Relaxed point defects in K2NbTaO6 (P4mm)

Each is one defect in a periodic cell, named by the atoms that it adds and removes. Nearby atoms may have rearranged, and its site needn't be the most stable one. Unless it was free, the lattice is the bulk crystal's, which may come from another functional.

One Ta vacancy (K16Nb8O48Ta7, charge -5), loosely relaxed in r2SCAN:
79
Lattice="-11.2659 0 0 0 -11.2659 0 -5.6329 -5.6329 8.0878" pbc="T T T"
K -2.81 -5.611 0.013
K -5.605 -2.824 0.012
K -0.021 -2.821 0.013
K -2.808 -0.026 0.012
K -8.444 -11.109 0.082
K -11.099 -8.454 0.083
K -5.789 -8.454 0.082
K -8.444 -5.799 0.083
O -4.212 -4.201 1.948
O -1.427 -4.202 1.947
O -4.209 -1.421 1.947
O -1.43 -1.419 1.948
O -9.955 -9.947 1.956
O -6.948 -9.949 1.954
O -4.188 -9.844 1.952
O -1.446 -9.843 1.974
O -4.188 -7.047 1.972
O -1.449 -7.046 1.952
O -9.953 -6.944 1.958
O -6.951 -6.943 1.956
O -9.851 -4.183 1.952
O -7.054 -4.185 1.973
Ta -2.817 -2.814 1.977
O -9.85 -1.443 1.973
O -7.053 -1.444 1.953
Nb -11.211 -11.236 2.064
Nb -5.676 -11.223 2.069
Ta -2.807 -8.459 2.058
Nb -11.225 -5.674 2.072
Nb -5.662 -5.688 2.063
Ta -8.44 -2.826 2.058
K -8.443 -11.101 3.927
K -11.1 -8.456 3.931
K -5.798 -8.455 3.926
K -8.442 -5.798 3.93
O -2.823 -2.809 3.948
O -11.277 -11.259 4.026
O -5.632 -11.266 4.019
K -2.812 -11.293 3.99
O -2.822 -8.441 3.995
O -11.273 -5.625 4.023
O -5.637 -5.621 4.025
K -2.812 -5.611 3.989
K -11.287 -2.819 3.989
O -8.456 -2.81 3.995
K -5.605 -2.819 3.99
O -8.454 -8.444 4.21
Ta -14.067 -14.097 6.038
O -12.679 -12.653 5.956
O -9.849 -12.683 6.012
O -7.07 -12.672 5.992
O -4.237 -12.66 5.964
O -12.694 -9.839 6.014
O -4.226 -9.827 5.992
Ta -8.435 -8.463 6.021
O -12.699 -7.043 5.995
O -4.214 -7.047 6.011
O -12.67 -4.227 5.959
O -9.854 -4.199 5.995
O -7.058 -4.204 6.012
O -4.245 -4.218 5.955
Ta -8.423 -14.107 6.094
Nb -11.238 -11.296 6.094
Nb -5.62 -11.278 6.098
O -9.882 -9.855 6.072
O -7.035 -9.863 6.072
Ta -14.057 -8.475 6.094
O -9.871 -7.026 6.077
O -7.042 -7.016 6.071
Nb -5.602 -5.66 6.093
Nb -11.254 -5.644 6.098
O -14.087 -14.078 7.841
O -8.454 -14.075 8.02
O -11.276 -11.261 8.012
O -5.631 -11.266 8.007
O -14.088 -8.442 8.02
O -11.27 -5.628 8.009
O -5.636 -5.622 8.012
O -8.45 -8.447 8.071

One Nb vacancy (K16Nb7O48Ta8, charge -5), relaxed in r2SCAN:
79
Lattice="-11.2659 0 0 0 -11.2659 0 -5.6329 -5.6329 8.0878" pbc="T T T"
K -5.628 -8.421 -0.001
K -8.411 -5.639 0.001
K -2.845 -5.637 -0.001
K -5.626 -2.855 0.001
K -8.605 -11.27 0.098
K -2.647 -11.27 0.099
K -11.262 -8.618 0.1
K -11.262 -2.661 0.098
O -4.256 -9.844 1.949
O -1.421 -7.011 1.949
O -9.848 -4.253 1.948
O -7.013 -1.417 1.949
O -9.761 -9.753 1.969
O -7.015 -9.844 1.969
O -1.511 -9.755 1.967
Ta -8.473 -8.498 2.035
Ta -2.781 -8.485 2.047
O -9.85 -7.012 1.971
O -7.042 -7.032 1.959
O -4.23 -7.034 1.954
Nb -5.633 -5.632 1.98
O -1.421 -4.251 1.969
O -7.038 -4.226 1.958
O -4.234 -4.223 1.959
Ta -8.485 -2.781 2.044
Ta -2.768 -2.794 2.035
O -9.757 -1.509 1.966
O -1.514 -1.507 1.969
O -4.253 -1.415 1.971
Nb -5.623 -11.277 2.082
Nb -11.255 -5.644 2.082
K -11.261 -13.92 3.904
K -13.916 -11.272 3.907
K -8.612 -11.271 3.904
K -11.261 -8.617 3.907
O -5.642 -11.256 3.995
O -8.441 -8.432 4.019
K -5.631 -8.42 3.997
O -2.833 -8.433 4.015
O -11.275 -5.624 3.995
K -8.41 -5.635 3.998
O -5.638 -5.627 3.961
K -2.846 -5.634 3.997
K -5.63 -2.856 3.998
O -8.438 -2.828 4.012
O -2.834 -2.824 4.019
O -11.27 -11.262 4.177
O -12.716 -12.685 6.049
O -9.836 -12.695 6.049
O -7.056 -12.661 5.99
O -4.229 -12.67 6.012
Nb -11.252 -11.28 5.984
O -9.847 -9.816 6.049
O -7.047 -9.849 6.01
O -4.233 -9.845 5.993
O -4.204 -7.06 5.983
O -12.685 -7.033 5.993
O -9.86 -7.036 6.011
O -7.081 -7.049 5.981
O -12.682 -4.219 6.011
O -9.87 -4.209 5.99
O -7.07 -4.195 5.987
O -4.217 -4.185 5.982
Ta -14.055 -14.112 6.068
Ta -8.438 -14.094 6.076
Nb -5.606 -11.294 6.119
O -12.704 -9.828 6.051
Ta -14.071 -8.461 6.076
Ta -8.421 -8.477 6.068
Nb -11.238 -5.66 6.119
Nb -5.618 -5.649 6.07
O -5.637 -5.629 7.867
O -14.079 -14.07 8.012
O -8.459 -14.073 8.006
O -5.641 -11.258 8.021
O -14.075 -8.456 8.007
O -8.461 -8.453 8.012
O -11.273 -5.625 8.021
O -11.267 -11.264 8.066

One Nb vacancy (K16Nb7O48Ta8, charge -4, atomic moments summing to 0.8 μB), loosely relaxed in r2SCAN:
79
Lattice="-11.2659 0 0 0 -11.2659 0 -5.6329 -5.6329 8.0878" pbc="T T T"
K -8.61 -11.276 0.071
K -2.641 -11.268 0.078
K -11.263 -8.625 0.079
K -11.256 -2.656 0.071
O -4.248 -9.846 1.949
O -1.419 -7.018 1.949
O -9.85 -4.246 1.949
O -7.02 -1.416 1.949
O -9.768 -9.762 1.972
O -7.022 -9.848 1.965
O -1.505 -9.761 1.968
Ta -8.473 -8.493 2.033
Ta -2.784 -8.482 2.048
O -9.851 -7.02 1.971
O -7.045 -7.039 1.963
O -4.226 -7.038 1.955
Nb -5.633 -5.633 1.981
O -7.04 -4.225 1.96
O -4.227 -4.221 1.963
O -1.418 -4.243 1.965
Ta -8.48 -2.786 2.046
Ta -2.774 -2.794 2.033
O -9.762 -1.503 1.965
O -1.504 -1.499 1.971
O -4.245 -1.414 1.97
Nb -5.623 -11.277 2.083
Nb -11.255 -5.643 2.083
K -11.258 -13.918 3.921
K -13.918 -11.266 3.928
K -8.615 -11.274 3.921
K -11.267 -8.614 3.927
O -5.642 -11.256 3.986
O -8.443 -8.434 4.011
K -5.63 -8.422 4.01
O -2.834 -8.432 4.008
O -11.275 -5.624 3.986
K -8.414 -5.632 4.011
O -5.64 -5.625 3.961
K -2.844 -5.636 4.01
K -5.633 -2.852 4.012
O -8.438 -2.828 4.007
O -2.831 -2.822 4.011
O -11.271 -11.261 4.179
O -7.056 -12.66 5.99
O -4.229 -12.67 6.012
Nb -11.253 -11.28 5.981
O -7.047 -9.849 6.01
O -4.234 -9.847 5.993
O -7.083 -7.052 5.975
O -4.204 -7.061 5.974
O -12.684 -7.032 5.993
O -9.86 -7.036 6.011
O -12.683 -4.218 6.01
O -9.871 -4.209 5.99
O -7.072 -4.193 5.982
O -4.214 -4.183 5.976
Ta -14.055 -14.111 6.068
Ta -8.439 -14.093 6.078
O -12.717 -12.686 6.055
O -9.837 -12.695 6.054
Nb -5.607 -11.295 6.124
O -12.705 -9.827 6.056
O -9.846 -9.815 6.055
Ta -14.072 -8.459 6.078
Ta -8.421 -8.478 6.068
Nb -11.237 -5.66 6.124
Nb -5.619 -5.648 6.079
O -5.636 -5.63 7.867
O -14.078 -14.074 8.021
O -8.459 -14.073 8.012
O -5.64 -11.257 8.029
O -14.075 -8.456 8.013
O -8.457 -8.453 8.021
O -11.274 -5.625 8.029
K -11.259 -14.055 8.069
K -14.043 -11.27 8.075
O -11.267 -11.265 8.076
K -8.477 -11.273 8.069
K -11.262 -8.489 8.075

One interstitial O atom (K16Nb8O49Ta8, charge -2), loosely relaxed in r2SCAN:
81
Lattice="-11.2659 0 0 0 -11.2659 0 -5.6329 -5.6329 8.0878" pbc="T T T"
K -2.862 -11.232 0.02
K -5.634 -8.46 0.021
K -0.026 -8.419 0.036
K -8.484 -5.595 0.011
K -2.824 -5.624 0.038
K -11.26 -2.813 0.014
O -9.852 -9.847 1.939
O -7.067 -7.035 1.94
O -4.244 -4.189 1.942
O -1.438 -1.391 1.94
O -4.097 -12.581 1.961
O -7.84 -11.911 1.984
Nb -5.877 -11.492 2.049
O -4.222 -9.823 1.976
O -1.422 -9.824 1.968
O -6.979 -9.697 1.973
Ta -8.424 -8.467 2.039
Ta -2.876 -8.482 2.023
O -9.866 -7.033 1.967
O -4.233 -7.023 1.968
O -1.429 -7.02 1.973
O -7.167 -4.36 1.966
O -9.865 -4.201 1.974
O -1.433 -4.19 1.966
Ta -2.858 -2.767 2.041
Ta -8.251 -2.594 2.011
O -6.305 -2.184 2
O -10.024 -1.499 1.981
Nb -11.25 -11.293 2.075
Nb -11.227 -5.571 2.063
Nb -5.686 -5.591 2.076
O -8.403 -14.002 3.98
O -5.721 -11.312 3.976
O -11.302 -11.23 3.997
K -2.876 -11.235 3.982
K -5.634 -8.469 3.984
K -11.291 -8.421 3.973
O -8.476 -8.418 3.993
O -2.836 -8.428 4.025
O -11.284 -5.602 4.022
K -8.479 -5.586 3.997
O -5.65 -5.62 3.998
K -2.823 -5.623 3.975
K -11.255 -2.813 3.998
O -2.827 -2.797 3.995
K -5.576 -14.136 4.209
K -8.538 -11.178 4.192
O -12.69 -12.67 5.983
O -9.87 -12.673 6.014
O -7.057 -12.669 6.047
O -4.219 -12.652 6.017
O -12.71 -9.844 6.02
O -9.866 -9.828 6
O -7.052 -9.824 6.011
O -4.227 -9.834 6.011
Ta -14.099 -8.423 6.044
O -12.686 -7.039 5.971
O -9.85 -7.017 6.017
O -7.055 -7.038 5.983
O -4.237 -7.039 6.021
O -12.687 -4.191 6.016
O -9.859 -4.201 6.011
O -7.071 -4.21 6.02
O -4.22 -4.208 6
Ta -14.096 -14.054 6.076
Ta -8.468 -14.057 6.069
Nb -11.299 -11.26 6.107
Nb -5.653 -11.245 6.102
Ta -8.462 -8.423 6.072
Nb -11.283 -5.613 6.089
Nb -5.668 -5.625 6.109
K -11.201 -8.51 7.893
K -14.177 -5.535 7.891
O -8.468 -14.061 8.012
O -14.104 -14.047 8.007
O -11.285 -11.26 8.005
O -5.65 -11.236 8.008
O -14.04 -8.367 8.042
O -8.451 -8.432 8.003
O -11.35 -5.669 8.034
O -5.669 -5.608 8.009

One interstitial K atom (K17Nb8O48Ta8, charge +1), loosely relaxed in r2SCAN:
81
Lattice="-11.2659 0 0 0 -11.2659 0 -5.6329 -5.6329 8.0878" pbc="T T T"
K -8.456 -11.259 0.013
O -9.964 -9.711 1.849
O -6.978 -1.493 1.844
O -4.266 -9.786 1.889
O -1.489 -9.83 1.899
O -9.861 -6.961 1.907
O -7.045 -7.038 1.9
O -1.439 -7.019 1.94
O -9.909 -4.157 1.904
O -7.084 -4.249 1.904
O -4.252 -4.179 1.94
O -4.179 -1.379 1.89
O -1.422 -1.418 1.886
Nb -11.334 -11.303 2.016
Nb -5.538 -11.261 2.01
Ta -8.448 -8.429 1.993
Ta -2.803 -8.431 2.043
O -4.232 -7.013 1.971
O -1.445 -4.2 1.971
Ta -8.435 -2.866 1.988
O -9.806 -12.576 2.066
O -7.144 -9.889 2.064
Nb -5.636 -5.663 2.079
Nb -11.248 -5.626 2.073
Ta -2.818 -2.854 2.051
O -11.532 -11.239 3.933
O -5.422 -11.242 3.937
O -8.489 -8.233 3.935
O -8.453 -2.979 3.941
K -11.257 -14.058 4.022
K -7.62 -12.031 4.024
K -2.83 -11.256 4.034
K -9.339 -10.439 4.047
K -5.664 -8.46 4.022
O -2.842 -8.436 3.975
K -11.364 -8.344 4.025
O -11.278 -5.6 3.981
K -8.457 -5.62 4.03
O -5.673 -5.607 3.982
K -2.824 -5.625 4.028
K -5.568 -2.891 4.027
O -2.839 -2.774 3.974
O -9.788 -12.546 5.883
O -7.173 -9.909 5.886
O -9.918 -15.403 6.013
O -4.26 -15.435 5.993
O -12.678 -12.677 6.018
O -15.452 -12.621 6.045
O -12.755 -9.847 6.042
O -4.286 -9.777 6.013
O -12.703 -7.022 5.992
O -9.843 -6.958 6.041
O -7.048 -7.048 6.015
O -4.228 -7.005 5.988
O -12.718 -4.199 5.986
O -7.106 -4.242 6.043
Ta -14.082 -14.115 6.086
Ta -8.447 -14.124 6.125
O -6.954 -12.771 6.145
Ta -14.076 -8.444 6.083
Ta -8.444 -8.432 6.135
Nb -5.626 -5.657 6.107
Nb -11.258 -5.635 6.106
Nb -11.312 -11.299 6.161
Nb -5.57 -11.263 6.159
O -10.006 -9.674 6.155
O -11.307 -16.832 8.016
O -14.07 -14.065 8.01
O -8.525 -14.042 8.02
O -11.279 -11.294 8.029
O -5.665 -11.179 8.026
O -14.143 -8.413 8.013
O -8.413 -8.438 8.026
O -5.646 -5.633 8.015
K -11.285 -14.08 8.07
K -5.644 -14.072 8.071
K -14.09 -11.261 8.07
K -8.457 -11.259 8.056
K -11.279 -8.44 8.076
K -5.636 -8.433 8.071
K -8.451 -5.622 8.057

One interstitial Ta atom (K16Nb8O48Ta9, charge +5), loosely relaxed in r2SCAN:
81
Lattice="-11.2659 0 0 0 -11.2659 0 -5.6329 -5.6329 8.0878" pbc="T T T"
O -11.227 -11.221 0.003
K -2.803 -11.211 0.048
O -2.72 -2.857 0.014
K -8.446 -0.041 0.018
Ta -8.432 -8.247 1.744
O -9.856 -6.975 1.745
Nb -11.249 -11.341 1.911
O -4.223 -7.005 1.928
O -1.454 -7.034 1.936
O -7.044 -4.295 1.883
O -9.899 -4.218 1.871
O -6.998 -1.484 1.886
O -4.173 -1.381 1.894
O -1.472 -9.877 2.049
O -4.359 -9.793 1.958
O -7.002 -7.073 1.966
Nb -5.534 -5.617 2.046
O -4.216 -4.165 1.988
O -1.427 -4.185 2.02
Ta -8.436 -2.965 1.973
O -9.807 -1.383 1.981
O -12.648 -12.653 2.091
Nb -5.56 -11.38 2.069
Ta -2.83 -8.501 2.057
Nb -11.302 -5.647 2.074
Ta -2.767 -2.852 2.073
O -9.958 -9.662 2.151
O -7.552 -9.875 2.567
O -8.442 -3.068 3.923
O -2.869 -14.037 4.004
K -8.003 -12.079 4.017
O -5.565 -11.373 3.974
K -2.81 -11.234 4.024
O -10.792 -11.072 3.996
Ta -9.143 -9.887 3.986
K -5.664 -8.462 4.01
O -2.917 -8.414 3.981
K -11.584 -8.272 4.033
O -8.926 -8.075 3.983
K -14.06 -5.675 4.025
O -11.236 -5.648 3.957
K -8.441 -5.604 4.038
O -5.617 -5.617 3.999
K -5.629 -2.887 4.025
K -11.17 -2.832 4.016
O -7.547 -9.867 5.431
O -9.95 -9.656 5.832
O -12.646 -12.655 5.922
O -12.692 -4.182 5.938
O -4.219 -15.43 6.018
Ta -14.031 -14.109 5.955
O -9.79 -12.644 6
O -12.726 -9.87 5.952
O -4.345 -9.788 5.974
O -7.001 -7.071 6.031
O -12.721 -7.013 6.024
Nb -5.539 -5.611 6.013
O -9.9 -4.205 6.035
O -6.99 -12.779 6.072
O -15.437 -12.642 6.104
Nb -5.568 -11.364 6.103
Nb -11.25 -11.324 6.111
Ta -14.099 -8.5 6.071
O -4.227 -7.002 6.054
O -7.061 -4.289 6.072
Ta -8.441 -14.199 6.159
O -9.855 -6.976 6.212
Nb -11.312 -5.632 6.173
Ta -8.425 -8.251 6.264
O -5.778 -11.137 7.95
O -13.971 -14.146 7.991
K -11.205 -14.063 8.046
K -8.435 -11.296 8.032
K -14.066 -11.206 7.986
O -11.211 -11.224 7.986
O -14.099 -8.485 7.995
K -11.301 -8.471 8.049
O -11.399 -16.775 8.071
O -8.474 -14.13 8.053
K -5.682 -14.097 8.083
K -16.843 -8.45 8.073

One interstitial Nb atom (K16Nb9O48Ta8, charge +5), loosely relaxed in r2SCAN:
81
Lattice="-11.2659 0 0 0 -11.2659 0 -5.6329 -5.6329 8.0878" pbc="T T T"
O -2.845 -8.551 0.011
K -2.838 -5.608 0.034
O -2.811 -2.742 0.001
O -7.123 -1.337 1.332
O -9.728 -1.324 1.734
O -7.127 -9.966 1.76
Ta -8.46 -3.066 1.813
Nb -5.356 -11.255 1.857
O -1.412 -7.043 1.908
O -12.606 -9.818 1.995
O -9.887 -7.129 1.987
O -7.021 -7.11 1.974
O -4.192 -7.08 1.964
O -7.026 -4.233 1.994
O -4.191 -4.243 1.972
O -1.378 -4.246 1.959
O -12.62 -1.445 1.973
O -4.187 -1.437 2.015
Nb -11.366 -11.289 2.089
O -9.57 -10.13 2.107
O -4.167 -9.849 2.105
Ta -8.429 -8.368 2.067
Ta -2.761 -8.404 2.091
Nb -11.298 -5.687 2.102
Nb -5.554 -5.675 2.099
O -9.851 -4.259 2.071
Ta -2.773 -2.907 2.075
Nb -8.147 -11.56 2.472
O -8.31 -13.42 3.567
O -6.31 -11.413 3.595
K -5.672 -14.061 4.032
O -11.204 -11.297 3.979
O -8.426 -8.498 3.982
O -14.032 -8.409 3.98
O -11.295 -5.671 3.979
O -5.652 -5.652 3.964
O -2.784 -2.81 3.965
K -11.218 -14.043 4.054
K -14.051 -11.3 4.071
K -11.221 -8.49 4.102
K -5.685 -8.484 4.053
K -14.092 -5.619 4.075
K -8.419 -5.649 4.064
K -8.612 -11.127 4.875
O -4.262 -9.87 5.84
O -4.267 -12.646 5.919
O -9.831 -4.174 5.862
O -7.085 -4.164 5.933
O -4.254 -4.18 5.921
O -12.726 -12.65 6.009
O -12.728 -9.859 5.997
Ta -14.106 -8.462 6.01
O -4.25 -7.053 5.984
O -12.681 -7.043 6.035
O -9.842 -6.988 6.012
O -7.076 -6.998 6.013
Nb -11.251 -5.617 6.041
O -12.674 -4.184 5.992
Ta -14.106 -14.083 6.081
O -7.076 -12.664 6.128
O -7.026 -9.787 6.134
Nb -5.648 -5.618 6.111
Ta -8.456 -14.089 6.247
O -9.911 -12.716 6.154
Nb -11.347 -11.272 6.2
Nb -5.626 -11.265 6.218
O -9.953 -9.732 6.175
Ta -8.452 -8.391 6.177
K -14.151 -5.561 7.687
O -11.114 -16.789 8
O -5.643 -16.812 8.013
O -14.161 -14.073 8.007
K -14.087 -11.353 8.036
O -14.186 -8.599 7.962
K -11.233 -8.48 8.027
K -5.647 -8.416 8.048
K -8.366 -5.639 8.035
K -16.872 -14.103 8.057
K -11.312 -14.071 8.058
O -11.346 -11.264 8.085
O -16.806 -11.233 8.065

One interstitial Nb atom (K16Nb9O48Ta8, charge +4, atomic moments summing to 0.9 μB), loosely relaxed in r2SCAN:
81
Lattice="-11.2659 0 0 0 -11.2659 0 -5.6329 -5.6329 8.0878" pbc="T T T"
K -2.839 -5.611 0.036
O -7.06 -1.424 1.391
O -9.724 -1.339 1.747
O -7.083 -9.879 1.79
Ta -8.461 -3.03 1.828
Nb -5.417 -11.28 1.865
O -1.419 -7.051 1.903
O -1.385 -4.242 1.949
O -12.587 -9.825 1.993
O -9.893 -7.122 1.975
O -7.036 -7.082 1.976
O -4.196 -7.082 1.961
O -9.849 -4.259 2.046
O -7.035 -4.236 1.995
O -4.191 -4.24 1.968
O -12.604 -1.444 1.975
O -4.174 -1.433 2.02
Nb -11.315 -11.3 2.095
O -9.554 -10.111 2.09
O -4.165 -9.869 2.071
Ta -8.433 -8.368 2.076
Ta -2.775 -8.438 2.078
Nb -11.311 -5.682 2.082
Nb -5.563 -5.669 2.097
Ta -2.782 -2.882 2.072
Nb -8.065 -11.536 2.529
O -8.307 -13.461 3.625
O -6.232 -11.387 3.7
K -11.22 -14.047 4.045
O -11.205 -11.292 3.99
O -8.437 -8.478 3.996
K -5.683 -8.484 4.04
O -2.775 -8.418 3.971
O -11.301 -5.667 3.965
O -5.647 -5.651 3.967
K -5.665 -2.805 4.023
O -2.782 -2.813 3.967
K -14.056 -11.298 4.05
K -11.232 -8.482 4.089
K -14.092 -5.624 4.062
K -8.426 -5.64 4.051
K -8.646 -11.128 4.884
O -4.266 -9.87 5.831
O -9.834 -4.176 5.849
O -4.27 -12.654 5.914
O -7.081 -4.167 5.93
O -4.247 -4.19 5.929
O -12.731 -12.652 6.006
O -12.731 -9.863 5.987
Ta -14.113 -8.46 6.011
O -4.249 -7.054 5.985
O -12.686 -7.047 6.025
O -9.844 -6.986 6.005
O -7.077 -6.995 6.014
Nb -11.258 -5.616 6.038
O -12.68 -4.188 5.992
Ta -14.11 -14.085 6.083
O -7.087 -12.664 6.126
O -7.037 -9.782 6.127
Nb -5.651 -5.617 6.113
Ta -8.461 -14.088 6.22
O -9.924 -12.72 6.159
Nb -11.359 -11.27 6.197
Nb -5.635 -11.266 6.175
O -9.959 -9.729 6.178
Ta -8.456 -8.386 6.172
K -14.138 -5.584 7.733
O -11.129 -16.792 7.981
O -5.64 -16.816 8.009
O -14.159 -14.069 8.002
K -14.104 -11.345 8.041
O -16.826 -11.236 8.036
O -14.185 -8.604 7.951
K -11.229 -8.487 8.022
K -5.647 -8.423 8.048
O -8.477 -14.181 8.078
K -11.309 -14.071 8.064
K -5.612 -14.1 8.058
O -11.352 -11.262 8.082
O -8.445 -8.368 8.085
K -8.377 -5.634 8.058

O in place of one K atom (K15Nb8O49Ta8, charge +1), loosely relaxed in r2SCAN:
80
Lattice="-11.2659 0 0 0 -11.2659 0 -5.6329 -5.6329 8.0878" pbc="T T T"
O -8.445 -10.735 1.127
O -9.586 -10.032 1.741
O -7.304 -10.025 1.743
O -4.295 -9.823 1.925
O -1.349 -9.828 1.935
O -6.988 -7.107 1.95
O -4.209 -7.035 1.944
O -1.434 -7.036 1.928
O -9.845 -4.271 1.929
O -7.068 -4.268 1.945
O -4.221 -4.205 1.916
O -1.422 -4.205 1.924
Nb -11.32 -11.411 2.036
Nb -5.544 -11.381 2.036
Ta -2.786 -8.46 2.03
Ta -8.447 -8.244 2.023
O -9.921 -7.111 1.96
Ta -8.419 -2.822 2.022
O -9.909 -1.489 1.981
O -6.992 -1.486 1.969
O -4.184 -1.418 1.961
O -1.444 -1.427 1.951
Nb -11.299 -5.589 2.067
Nb -5.571 -5.617 2.069
Ta -2.817 -2.874 2.052
O -11.239 -11.209 3.919
O -5.681 -11.208 3.92
O -8.455 -8.466 3.908
O -2.822 -8.458 3.942
O -11.288 -5.62 3.949
O -2.821 -2.842 3.942
K -14.074 -11.255 4.047
K -8.445 -11.29 4.03
K -11.287 -8.453 4.049
K -5.602 -8.451 4.047
O -5.625 -5.617 3.953
O -8.454 -2.829 3.951
K -14.074 -5.657 4.065
K -8.442 -5.599 4.066
K -11.246 -2.837 4.057
K -5.639 -2.833 4.054
O -12.692 -12.663 5.937
O -4.226 -12.664 5.948
O -12.679 -7.05 5.948
O -9.859 -12.67 5.981
O -7.06 -12.67 5.964
O -12.691 -9.836 5.993
O -9.859 -9.83 5.973
O -7.062 -9.835 5.99
O -4.227 -9.833 5.976
O -4.233 -7.053 5.969
O -9.861 -7.038 5.975
O -7.059 -7.034 5.959
O -12.677 -4.193 6.003
O -9.867 -4.212 5.983
O -7.049 -4.214 6.001
O -4.24 -4.185 5.982
Ta -14.053 -14.118 6.124
Ta -8.431 -14.122 6.075
Nb -11.238 -11.285 6.102
Nb -5.609 -11.295 6.101
Ta -14.062 -8.451 6.115
Ta -8.421 -8.455 6.1
Nb -11.282 -5.668 6.141
Nb -5.562 -5.656 6.142
K -11.245 -14.096 8.032
O -8.455 -14.084 8.003
K -5.637 -14.095 8.031
O -14.089 -13.94 8.015
O -11.28 -11.269 8.005
K -8.441 -11.292 8.025
O -5.638 -11.272 8.002
K -14.075 -11.225 8.018
O -14.088 -8.463 8.023
K -11.273 -8.469 8.032
K -5.608 -8.471 8.03
O -8.455 -8.429 8.015
O -11.239 -5.657 8.028
O -5.676 -5.651 8.029
K -8.442 -5.629 8.027

O in place of one K atom (K15Nb8O49Ta8, charge -1), loosely relaxed in r2SCAN:
80
Lattice="-11.2659 0 0 0 -11.2659 0 -5.6329 -5.6329 8.0878" pbc="T T T"
K -2.811 -11.259 0.002
K -11.254 -8.428 0.007
K -8.426 -5.639 0.003
K -5.601 -2.82 0.005
K -11.29 -2.853 0.089
O -4.214 -7.03 1.95
O -9.875 -9.818 1.968
O -7.036 -9.832 1.978
O -4.219 -9.824 1.972
O -1.417 -9.828 2.006
Ta -8.421 -8.503 2.025
O -9.845 -7.036 1.969
O -7.05 -7.028 1.973
O -1.42 -7.027 1.963
O -9.846 -4.201 1.966
O -7.041 -4.209 1.999
O -4.224 -4.194 1.967
O -1.416 -4.2 1.982
Ta -8.415 -2.824 2.048
O -9.857 -1.421 1.993
O -7.042 -1.415 1.965
O -4.216 -1.397 1.967
O -1.421 -1.386 1.959
Nb -11.196 -11.298 2.079
Nb -5.633 -11.299 2.057
Ta -2.787 -8.477 2.075
Nb -11.221 -5.661 2.086
Nb -5.598 -5.661 2.102
Ta -2.786 -2.824 2.056
K -5.624 -14.055 4.031
K -14.057 -11.276 4.04
O -11.257 -11.255 3.987
O -5.641 -11.26 3.974
K -11.222 -8.462 4.032
O -8.449 -8.452 3.97
K -5.663 -8.5 3.96
O -2.847 -8.378 4.019
O -5.57 -5.652 4.017
K -14.025 -5.592 3.972
O -11.255 -5.615 3.984
K -8.441 -5.632 4.043
O -8.441 -2.804 3.985
O -2.808 -2.795 3.981
K -8.422 -11.263 4.051
K -11.253 -2.825 4.057
O -4.316 -15.314 5.967
O -15.459 -12.655 6.025
O -12.667 -12.679 6.004
O -9.837 -12.672 6.028
O -7.035 -12.689 6.005
O -15.41 -9.926 5.992
O -12.689 -9.838 6.019
O -9.854 -9.847 6.003
O -7.017 -9.821 6.012
O -12.502 -7.159 5.972
O -9.824 -7.029 6.021
O -7.119 -6.983 5.996
O -12.703 -4.239 6
O -9.836 -4.204 6.004
O -7.035 -4.228 6.023
Ta -14.067 -14.099 6.123
Ta -8.44 -14.078 6.106
Nb -11.231 -11.26 6.132
Nb -5.577 -11.25 6.121
Ta -14.026 -8.444 6.135
Ta -8.403 -8.402 6.091
O -4.658 -7.462 6.058
Nb -11.283 -5.659 6.151
Nb -5.591 -5.565 6.166
O -14.856 -6.468 6.279
O -8.436 -14.078 8.039
O -14.074 -14.041 8.044
O -11.27 -11.248 8.036
O -5.634 -11.248 8.035
O -14.074 -8.496 8.036
O -8.444 -8.441 8.032
O -11.232 -5.613 8.043
O -5.674 -5.609 8.04
K -11.261 -14.095 8.079
K -8.421 -11.25 8.078

O in place of one K atom (K15Nb8O49Ta8, charge -3), loosely relaxed in r2SCAN:
80
Lattice="-11.2659 0 0 0 -11.2659 0 -5.6329 -5.6329 8.0878" pbc="T T T"
O -8.558 -8.293 0.037
O -5.474 -0.098 0.041
K -5.589 -8.41 0.092
O -4.241 -4.236 1.947
O -1.414 -1.418 1.949
Nb -5.669 -11.282 1.984
O -1.422 -9.86 1.969
O -9.886 -9.846 2.001
O -7.035 -9.831 2.022
O -4.212 -9.85 2.006
Ta -8.465 -8.475 1.988
O -9.861 -7.054 2.013
O -4.234 -7.059 1.98
O -1.437 -7.066 1.954
O -7.06 -7.038 1.997
O -9.855 -4.212 1.955
O -7.063 -4.22 1.967
O -1.43 -4.228 2.023
Ta -8.437 -2.816 2.018
O -9.855 -1.418 1.97
O -7.052 -1.446 2.008
O -4.225 -1.429 1.987
Nb -11.231 -11.284 2.052
Ta -2.809 -8.497 2.053
Nb -11.269 -5.652 2.11
Nb -5.646 -5.649 2.087
Ta -2.834 -2.812 2.089
K -11.161 -13.979 3.921
K -2.924 -5.741 3.932
O -2.938 -14.01 3.964
O -11.299 -11.273 3.985
K -8.42 -11.257 4.048
O -5.632 -11.293 3.999
O -8.463 -8.465 3.992
O -2.819 -8.464 3.997
O -11.211 -5.738 3.981
O -5.663 -5.624 3.996
O -8.469 -2.842 3.987
K -5.627 -14.078 4.062
K -2.845 -11.322 4.069
K -5.671 -8.507 4.057
K -11.258 -8.443 4.07
K -8.505 -5.665 4.08
O -12.666 -4.18 5.085
O -9.853 -12.679 6.02
O -7.085 -12.732 6.018
O -4.229 -12.707 6.049
O -12.71 -9.883 6.021
O -9.887 -9.894 6.011
O -7.057 -9.881 6.024
O -4.212 -9.843 6.02
O -12.687 -7.071 5.974
O -7.031 -7.057 6.014
O -4.242 -7.076 5.997
O -7.094 -4.253 6.025
O -4.245 -4.224 5.97
O -9.962 -15.455 6.052
Ta -8.475 -14.137 6.087
O -12.659 -12.796 6.052
Nb -5.602 -11.35 6.089
Nb -11.274 -11.31 6.12
Ta -14.091 -8.464 6.115
Ta -8.509 -8.424 6.077
O -9.849 -7.083 6.054
Nb -5.607 -5.676 6.149
Ta -13.914 -14.363 6.181
Nb -11.591 -5.439 6.169
O -12.957 -15.753 7.266
O -8.474 -14.102 8.038
O -11.299 -11.278 8.035
O -5.65 -11.281 8.042
O -14.084 -8.475 8.042
O -8.452 -8.478 8.032
O -5.671 -5.623 8.04
K -5.623 -14.087 8.064
K -14.114 -11.293 8.063
K -8.428 -11.258 8.067
K -5.67 -8.502 8.069
K -11.257 -8.427 8.054
K -8.481 -5.676 8.058
